Relaxed structures: In0.6875Ga0.3125As0.75P0.25/In0.9375Ga0.0625P on InP(001)

Each layer is strained to the substrate's lattice, and an alloy is one quasirandom cell.

A superlattice of the two layers (As18Ga7In41P30), relaxed in r2SCAN:
96
Lattice="8.3226 0 0 0 8.3226 0 0 0 35.223" pbc="T T T"
In 4.194 0.001 0.693
In 4.187 4.159 0.699
Ga 8.282 4.159 0.711
In 8.294 0.001 0.755
As 1.985 4.159 2.131
P 6.332 4.167 2.088
As 2.113 0 2.245
P 6.215 8.315 2.211
In 6.234 2.118 3.6
In 6.24 6.202 3.636
In 2.097 6.206 3.749
In 2.106 2.114 3.751
As 8.277 2.065 5.187
As 8.294 6.255 5.228
As 4.225 2.178 5.285
As 4.203 6.142 5.302
In 8.292 4.141 6.723
Ga 4.21 4.153 6.741
In 4.236 0.005 6.785
In 8.249 0.02 6.773
As 2.175 4.078 8.13
As 6.163 4.168 8.236
As 2.065 0.088 8.254
P 6.262 8.311 8.349
Ga 2.083 2.123 9.606
Ga 6.238 2.065 9.575
Ga 6.278 6.252 9.617
In 2.035 6.202 9.656
As 4.176 2.079 10.923
As 8.301 2.19 10.956
P 8.196 6.138 11.036
As 4.274 6.253 11.004
Ga 8.228 4.193 12.427
In 8.259 8.303 12.416
In 4.219 0.026 12.521
In 4.229 4.145 12.504
As 1.953 4.176 13.828
P 6.359 4.153 13.905
As 2.05 8.316 13.946
P 6.272 0.013 13.991
In 2.039 2.118 15.442
In 6.291 2.104 15.424
In 6.275 6.223 15.409
In 2.053 6.211 15.468
As 4.169 2.108 16.946
As 8.32 2.087 17.04
As 4.178 6.218 16.97
As 8.31 6.238 17.037
In 4.16 0.01 18.509
In 0.001 0.002 18.586
In 4.163 4.152 18.559
In 8.32 4.161 18.597
P 2.1 0.015 20.022
P 6.222 0.007 20.011
P 2.09 4.148 20.04
P 6.231 4.155 20.035
In 2.086 2.077 21.53
In 6.235 2.075 21.493
In 2.088 6.247 21.474
In 6.233 6.249 21.471
P 4.163 6.243 22.935
P 8.319 6.244 22.921
P 4.182 2.08 22.986
P 8.301 2.078 22.975
In 4.185 4.185 24.419
In 8.297 4.186 24.414
In 4.185 8.298 24.419
In 8.297 8.298 24.415
P 2.081 4.162 25.835
P 2.08 8.32 25.83
P 6.239 4.265 25.93
P 6.241 8.217 25.925
In 2.084 2.076 27.279
In 6.236 2.076 27.283
In 2.086 6.244 27.282
Ga 6.238 6.244 27.283
P 8.221 6.245 28.625
P 4.264 6.252 28.649
P 0 2.076 28.718
P 4.158 2.067 28.741
In 4.179 4.183 30.14
In 8.303 4.185 30.122
In 8.304 8.297 30.136
In 4.179 8.296 30.188
P 2.071 4.183 31.571
P 6.25 4.163 31.602
P 2.053 8.3 31.616
P 6.268 8.318 31.647
In 2.046 2.101 33.046
In 6.272 2.099 33.072
In 2.047 6.221 33.087
In 6.272 6.22 33.078
P 4.157 2.081 34.467
P 4.165 6.24 34.48
P 8.321 2.175 34.59
P 8.314 6.146 34.603
